Relaxed surfaces of Nb3Br4Te2 (P-1)

Miller indices refer to the conventional cell with roughly a = 8.2 Å, b = 8.2 Å, c = 8.2 Å, alpha = 107.5°, beta = 107.5°, gamma = 107.5°. A slab's termination, or an adsorbate's site, needn't be the most stable one. Unless it was free, the lattice is the bulk crystal's, which may come from another functional.

A (001) slab (16 Br, 12 Nb and 8 Te atoms), relaxed in r2SCAN+D4:
36
Lattice="8.3066 0 0 2.4498 8.0054 0 0 0 28.5971" pbc="T T F"
Br 4.404 3.041 7.338
Br 6.627 5.646 7.884
Br 6.753 0.596 8.456
Nb 6.615 3.183 8.745
Te 9.291 3.223 8.854
Br 3.45 5.839 9.471
Te 3.379 0.567 10.007
Nb 3.838 3.27 9.96
Nb 5.89 5.557 10.395
Nb 5.864 1.244 10.854
Te 8.365 6.234 11.247
Nb 7.929 3.527 11.268
Br 8.31 0.962 11.761
Te 2.468 3.578 12.337
Nb 5.137 3.619 12.547
Br 4.999 6.231 12.824
Br 5.132 1.152 13.363
Br 7.397 3.734 13.867
Br 10.203 6.492 14.73
Br 1.712 1.069 15.234
Br 4.294 3.995 15.774
Nb 4.157 6.607 16.05
Te 6.826 6.648 16.26
Br 6.84 1.259 16.836
Nb 9.671 6.699 17.329
Te 9.235 3.992 17.35
Nb 0.98 0.976 17.743
Nb 3.404 4.669 18.202
Te 3.464 1.654 18.59
Nb 5.455 6.956 18.637
Br 5.844 4.387 19.126
Te 8.309 7.004 19.743
Nb 2.678 7.043 19.852
Br 8.397 1.624 20.141
Br 2.667 4.581 20.714
Br 4.89 7.185 21.259

A (01-3) slab (32 Br, 24 Nb and 16 Te atoms), relaxed in r2SCAN+D4:
72
Lattice="8.3719 0 0 1.4658 21.7687 0 0 0 28.285" pbc="T T F"
Te 8.247 16.773 7.414
Br 6.62 11.873 7.495
Br 1.408 13.355 7.549
Br 4.98 15.071 7.523
Nb 7.414 14.312 8.072
Te 5.8 9.327 10.045
Br 9.026 11.019 10.109
Te 3.969 12.591 10.103
Nb 1.115 13.604 10.14
Nb 5.341 14.925 10.132
Nb 8.103 16.165 10.069
Br 5.845 17.533 10.148
Br 4.197 4.474 10.151
Br 7.337 5.94 10.195
Br 2.551 7.639 10.209
Nb 6.688 12.244 10.17
Te 2.458 15.976 10.185
Nb 4.981 6.893 10.798
Nb 7.397 14.197 12.239
Te 3.367 1.864 12.714
Br 6.591 3.546 12.722
Te 1.536 5.12 12.739
Br 5.039 15.165 12.718
Br 8.18 16.685 12.673
Nb 4.251 4.764 12.829
Nb 7.054 6.132 12.796
Nb 2.895 7.462 12.814
Nb 5.7 8.83 12.783
Br 1.488 13.453 12.793
Br 3.232 18.786 12.83
Br 0.12 0.179 12.883
Te 8.414 8.474 12.87
Br 3.36 10.045 12.881
Te 6.575 11.735 12.881
Br 6.373 20.25 12.874
Nb 4.017 21.202 13.475
Nb 4.971 6.706 14.81
Br 7.402 5.961 15.402
Br 2.614 7.659 15.411
Te 2.413 16.173 15.404
Br 5.627 17.863 15.404
Te 8.946 19.435 15.415
Nb 0.468 0.008 15.489
Te 5.986 1.02 15.546
Nb 3.271 1.375 15.457
Br 5.756 9.123 15.455
Br 7.499 14.456 15.492
Nb 3.288 19.078 15.502
Nb 6.093 20.447 15.471
Br 0.931 2.594 15.563
Te 4.155 4.275 15.571
Br 0.808 11.223 15.612
Br 3.948 12.743 15.567
Nb 1.591 13.711 16.046
Nb 4.007 21.016 17.487
Br 0.184 0.2 18.09
Br 3.325 1.666 18.134
Br 3.143 10.376 18.137
Te 6.529 11.932 18.1
Nb 7.873 14.305 18.145
Nb 2.3 15.664 18.115
Br 6.437 20.27 18.077
Nb 0.884 11.743 18.216
Nb 3.647 12.983 18.153
Te 5.018 15.317 18.182
Br 8.334 16.889 18.176
Te 3.188 18.581 18.24
Nb 1.574 13.597 20.213
Br 7.58 14.553 20.736
Br 4.007 12.838 20.762
Br 2.368 16.035 20.79
Te 9.112 11.135 20.871

A (011) slab (24 Br, 18 Nb and 12 Te atoms), relaxed in r2SCAN+D4:
54
Lattice="8.3719 0 0 0.1148 13.4456 0 0 0 30.3723" pbc="T T F"
Br 4.182 0.482 7.416
Br 1.951 11.348 8.25
Br 1.033 1.378 8.598
Nb 4.207 12.114 9.398
Te 6.937 12.283 9.476
Nb 3.385 1.54 9.705
Br 5.821 2.425 9.944
Nb 1.443 12.896 10.349
Te 4.352 9.63 10.477
Te 2.56 3.605 11.186
Nb 5.479 0.249 11.4
Br 1.71 7.16 11.711
Br 1.053 10.703 11.827
Nb 3.519 11.586 12.111
Te 8.337 0.825 12.227
Nb 2.68 1.121 12.455
Br 7.704 4.595 12.588
Br 6.96 8.062 12.926
Br 5.886 11.789 13.158
Br 5.016 1.808 13.462
Nb 1.68 5.289 13.598
Te 4.402 5.575 13.813
Nb 0.955 8.245 13.978
Br 3.419 9.133 14.237
Br 2.741 12.709 14.359
Nb 7.284 6.144 14.664
Te 1.799 2.822 14.818
Te 0.13 10.246 15.554
Nb 3.017 6.924 15.709
Br 7.56 0.359 16.013
Br 6.882 3.935 16.135
Nb 0.975 4.823 16.395
Te 5.899 7.493 16.559
Nb 0.25 7.779 16.775
Br 5.286 11.26 16.91
Br 4.415 1.279 17.214
Br 3.342 5.006 17.447
Br 2.597 8.473 17.784
Nb 7.621 11.948 17.918
Te 1.965 12.243 18.145
Nb 6.782 1.482 18.261
Br 0.877 2.365 18.545
Br 0.22 5.908 18.661
Nb 4.823 12.819 18.973
Te 7.741 9.463 19.186
Te 5.95 3.438 19.895
Nb 0.487 0.172 20.024
Br 4.48 10.643 20.428
Nb 6.917 11.529 20.667
Te 3.364 0.785 20.896
Nb 6.095 0.954 20.975
Br 0.897 11.691 21.774
Br 8.351 1.72 22.122
Br 6.12 12.587 22.956

A (101) slab (24 Br, 18 Nb and 12 Te atoms), relaxed in r2SCAN+D4:
54
Lattice="8.3066 0 0 0.0099 13.5636 0 0 0 30.4651" pbc="T T F"
Br 4.148 0.556 7.411
Br 1.95 11.598 8.355
Br 1.038 1.592 8.635
Nb 4.172 12.451 9.449
Te 6.842 12.566 9.522
Nb 3.443 1.708 9.66
Te 5.84 2.835 9.88
Nb 1.382 13.193 10.442
Br 4.293 10.13 10.624
Br 2.526 3.685 11.206
Nb 5.462 0.567 11.4
Br 1.71 7.377 11.712
Te 0.925 10.96 11.951
Te 8.307 1.182 12.256
Nb 3.416 11.984 12.285
Nb 2.664 1.34 12.464
Br 7.753 4.919 12.655
Br 6.849 8.393 12.986
Br 5.859 12.218 13.206
Br 4.938 2.133 13.479
Nb 1.723 5.698 13.699
Te 4.391 5.863 13.848
Nb 0.989 8.608 13.9
Te 3.46 9.648 14.251
Br 2.677 13.239 14.453
Nb 7.246 6.466 14.756
Br 1.851 3.344 14.867
Br 0.103 10.49 15.598
Nb 3.015 7.368 15.709
Br 7.584 0.595 16.012
Te 6.801 4.186 16.215
Nb 0.965 5.226 16.566
Te 5.869 7.972 16.617
Nb 0.231 8.136 16.767
Br 5.322 11.701 16.986
Br 4.402 1.616 17.259
Br 3.412 5.441 17.48
Br 2.507 8.915 17.81
Nb 7.597 12.494 18.001
Nb 6.844 1.85 18.181
Te 1.954 12.653 18.21
Te 1.029 2.874 18.514
Br 0.244 6.457 18.753
Nb 4.798 13.267 19.065
Br 7.735 10.149 19.259
Br 5.968 3.704 19.841
Nb 0.572 0.641 20.023
Te 4.421 10.999 20.585
Nb 6.818 12.126 20.805
Te 3.418 1.268 20.944
Nb 6.088 1.383 21.016
Br 0.916 12.242 21.83
Br 0.004 2.236 22.11
Br 6.112 13.278 23.054

A (10-1) slab (16 Br, 12 Nb and 8 Te atoms), relaxed in r2SCAN+D4:
36
Lattice="8.3066 0 0 3.4169 8.6498 0 0 0 28.7063" pbc="T T F"
Br 4.979 4.534 7.438
Te 8.294 3.2 8.232
Br 7.329 6.819 8.906
Nb 5.892 2.966 9.355
Br 3.473 1.968 9.461
Nb 5.113 5.733 9.78
Te 2.441 5.619 9.862
Br 6.585 0.715 10.488
Nb 7.892 4.721 10.494
Nb 3.802 3.758 11.424
Br 5.112 7.752 11.415
Te 9.271 2.872 12.023
Nb 6.608 2.699 12.205
Br 8.286 6.503 12.433
Nb 5.851 5.573 12.663
Br 4.326 1.668 12.967
Te 3.371 5.234 13.694
Br 7.426 0.231 14.153
Br 6.728 3.882 14.554
Te 5.893 7.528 15.013
Br 1.521 2.445 15.74
Nb 3.413 7.19 16.043
Br 9.284 6.26 16.273
Nb 7.546 1.414 16.501
Te 4.882 1.241 16.684
Nb 2.045 0.355 17.283
Br 4.152 5.011 17.292
Br 7.568 3.398 18.219
Nb 9.678 8.042 18.213
Te 6.823 7.144 18.844
Nb 4.151 7.03 18.926
Br 2.374 2.145 19.246
Nb 8.261 1.147 19.351
Br 10.242 5.944 19.801
Te 5.859 0.913 20.474
Br 4.285 8.229 21.268

A (010) slab (16 Br, 12 Nb and 8 Te atoms), relaxed in r2SCAN+D4:
36
Lattice="8.3719 0 0 2.5455 8.0488 0 0 0 28.4697" pbc="T T F"
Br 4.373 3.021 7.362
Br 6.71 5.622 7.998
Te 6.794 0.396 8.309
Nb 6.632 3.07 8.744
Te 9.366 3.191 8.9
Br 3.571 5.776 9.513
Br 3.486 0.565 10.021
Nb 3.882 3.222 9.96
Nb 5.932 5.392 10.516
Nb 5.952 1.158 10.739
Br 8.396 5.99 11.21
Nb 8.019 3.332 11.27
Br 8.321 0.785 11.73
Te 2.511 3.368 12.281
Nb 5.232 3.481 12.617
Te 5.1 6.22 12.919
Br 5.179 0.896 13.242
Br 7.57 3.541 13.847
Br 10.253 6.319 14.623
Br 1.727 0.916 15.228
Te 4.352 3.641 15.55
Nb 4.22 6.379 15.853
Te 6.941 6.492 16.188
Br 6.957 1.027 16.739
Nb 9.804 6.529 17.199
Br 9.427 3.87 17.259
Nb 0.954 0.654 17.731
Nb 3.52 4.468 17.954
Br 3.42 1.247 18.449
Nb 5.57 6.638 18.51
Br 5.881 4.084 18.957
Te 8.457 6.67 19.57
Nb 2.82 6.79 19.725
Te 8.484 1.416 20.16
Br 2.741 4.239 20.472
Br 5.079 6.84 21.108

A (01-1) slab (16 Br, 12 Nb and 8 Te atoms), relaxed in r2SCAN+D4:
36
Lattice="8.3719 0 0 -3.3956 8.6582 0 0 0 28.9495" pbc="T T F"
Te 3.383 4.75 7.434
Br 0.118 3.467 8.568
Br 0.982 7.024 9.126
Nb 2.553 3.211 9.466
Br 4.918 2.14 9.641
Nb 3.242 5.898 9.905
Te 5.969 5.816 10.108
Br 1.758 0.938 10.512
Nb 0.479 4.958 10.716
Nb 4.626 3.92 11.532
Br 3.317 7.905 11.642
Te -0.891 3.098 12.126
Nb 1.828 2.865 12.39
Br 0.177 6.733 12.611
Nb 2.535 5.676 12.828
Br 4.165 1.865 13.096
Br 4.999 5.427 13.722
Te 0.949 0.501 14.106
Te 1.711 4.121 14.844
Br 2.638 7.853 15.228
Br 6.867 2.757 15.854
Nb 5.102 7.605 16.121
Br -0.912 6.547 16.338
Nb 0.832 1.757 16.559
Te 3.551 1.524 16.823
Br 4.319 5.375 17.308
Nb 6.406 0.702 17.418
Nb -1.214 8.322 18.234
Br 0.902 3.684 18.437
Te 1.668 7.465 18.841
Nb 4.395 7.382 19.045
Br 6.114 2.482 19.309
Nb 0.107 1.411 19.484
Br -1.717 6.256 19.823
Br 2.543 1.156 20.381
Te 4.253 8.53 21.515

A (30-1) slab (40 Br, 30 Nb and 20 Te atoms), relaxed in r2SCAN+D4:
90
Lattice="8.3066 0 0 -1.4629 22.0939 0 0 0 30.9149" pbc="T T F"
Te 6.835 22.053 7.295
Br 4.982 1.49 7.461
Br 2.016 20.311 7.521
Br 5.132 18.697 7.584
Nb 4.435 21.179 8.043
Br 7.33 2.433 10.019
Nb 6.433 21.893 10.014
Te 2.444 0.898 10.051
Nb 5.116 1.037 10.052
Te 0.957 14.515 10.055
Br 2.87 17.965 10.142
Te -0.492 19.493 10.111
Br 4.462 12.798 10.247
Br 5.957 16.088 10.223
Nb 5.153 19.246 10.156
Nb 2.344 20.564 10.169
Br -0.74 11.171 10.281
Nb 6.874 13.636 10.82
Nb 4.391 21.264 12.256
Br 8.289 0.056 12.635
Br 5.113 1.665 12.575
Te 3.376 6.964 12.692
Br 5.265 18.774 12.743
Br 1.693 3.627 12.824
Br 6.903 5.254 12.832
Br 5.306 10.377 12.821
Te 1.956 11.896 12.818
Nb 0.575 14.296 12.774
Te 3.424 15.363 12.84
Nb 6.091 15.615 12.837
Br 0.061 16.903 12.848
Br 0.086 8.542 12.891
Nb -0.708 11.643 12.866
Nb 4.796 12.974 12.911
Te 1.907 20.385 12.868
Nb 0.994 6.07 13.482
Nb 6.834 13.645 14.987
Te 4.418 21.407 15.311
Br 7.743 2.754 15.358
Nb 1.734 3.999 15.415
Te 4.393 4.287 15.406
Nb 3.031 6.696 15.396
Br 0.97 14.491 15.399
Br 6.105 16.123 15.375
Br 2.53 0.912 15.464
Nb 7.21 5.351 15.519
Te 5.847 7.76 15.509
Nb 0.2 8.048 15.5
Br -0.596 11.136 15.451
Br 2.673 18.018 15.54
Br -0.499 19.65 15.516
Br 2.498 9.293 15.556
Te 4.36 12.734 15.604
Nb 1.944 20.496 15.928
Nb 0.94 5.977 17.433
Nb 2.642 0.405 18.049
Br 1.848 3.505 18.024
Te 6.871 13.755 18.047
Nb 3.982 21.166 18.004
Te 8.285 0.151 18.097
Br 4.935 1.67 18.094
Br 3.338 6.793 18.083
Br 0.241 8.42 18.091
Br 0.41 17.238 18.067
Nb 2.687 18.526 18.078
Te 5.353 18.778 18.075
Nb -0.104 19.845 18.141
Te 6.865 5.083 18.223
Br 3.513 15.367 18.172
Br 5.128 10.383 18.34
Br 1.952 11.991 18.28
Nb 4.386 12.877 18.659
Nb 1.904 20.505 20.095
Br 2.675 0.876 20.634
Nb 6.434 13.577 20.746
Br 2.821 18.053 20.692
Br 4.316 21.343 20.668
Te 0.963 14.648 20.804
Nb 3.625 14.895 20.758
Br 5.908 16.176 20.773
Br 2.911 9.614 20.896
Nb 5.124 11.01 20.863
Te -0.51 11.149 20.864
Nb 2.344 12.248 20.901
Te -0.486 19.626 20.86
Nb 4.342 12.962 22.872
Br 3.646 15.444 23.331
Br 6.762 13.83 23.394
Br 5.259 10.557 23.454
Te 1.943 12.088 23.62

A (100) slab (16 Br, 12 Nb and 8 Te atoms), relaxed in r2SCAN+D4:
36
Lattice="8.3066 0 0 -2.4399 8.0814 0 0 0 28.4362" pbc="T T F"
Br 4.143 3.245 7.36
Br 1.039 4.79 7.864
Te 5.841 6.475 8.258
Nb 3.449 5.395 8.685
Br 2.533 7.909 8.937
Br 1.887 1.646 9.491
Nb 4.174 2.84 9.955
Te 6.838 3.082 9.988
Nb 1.372 4.071 10.435
Nb 5.459 5.364 10.748
Te 0.001 6.348 11.16
Nb 2.667 6.589 11.247
Br 4.945 7.798 11.684
Br 4.283 1.498 12.216
Nb 3.411 4.012 12.62
Te 0.932 2.959 12.898
Br 5.853 4.674 13.289
Br 2.683 6.219 13.81
Br -0.739 7.896 14.626
Br 6.837 1.359 15.147
Te 3.452 3.074 15.538
Nb 0.973 2.021 15.817
Br 0.101 4.535 16.22
Br 5.306 6.316 16.752
Nb -0.723 7.525 17.189
Te 1.943 7.767 17.277
Nb 7.232 0.669 17.688
Nb 3.012 1.962 18.001
Te 5.853 2.951 18.448
Nb 0.21 3.193 18.482
Br 2.497 4.387 18.945
Br -0.589 6.205 19.499
Nb 0.935 0.637 19.751
Te 4.41 7.64 20.179
Br 3.345 1.243 20.572
Br 0.241 2.788 21.076
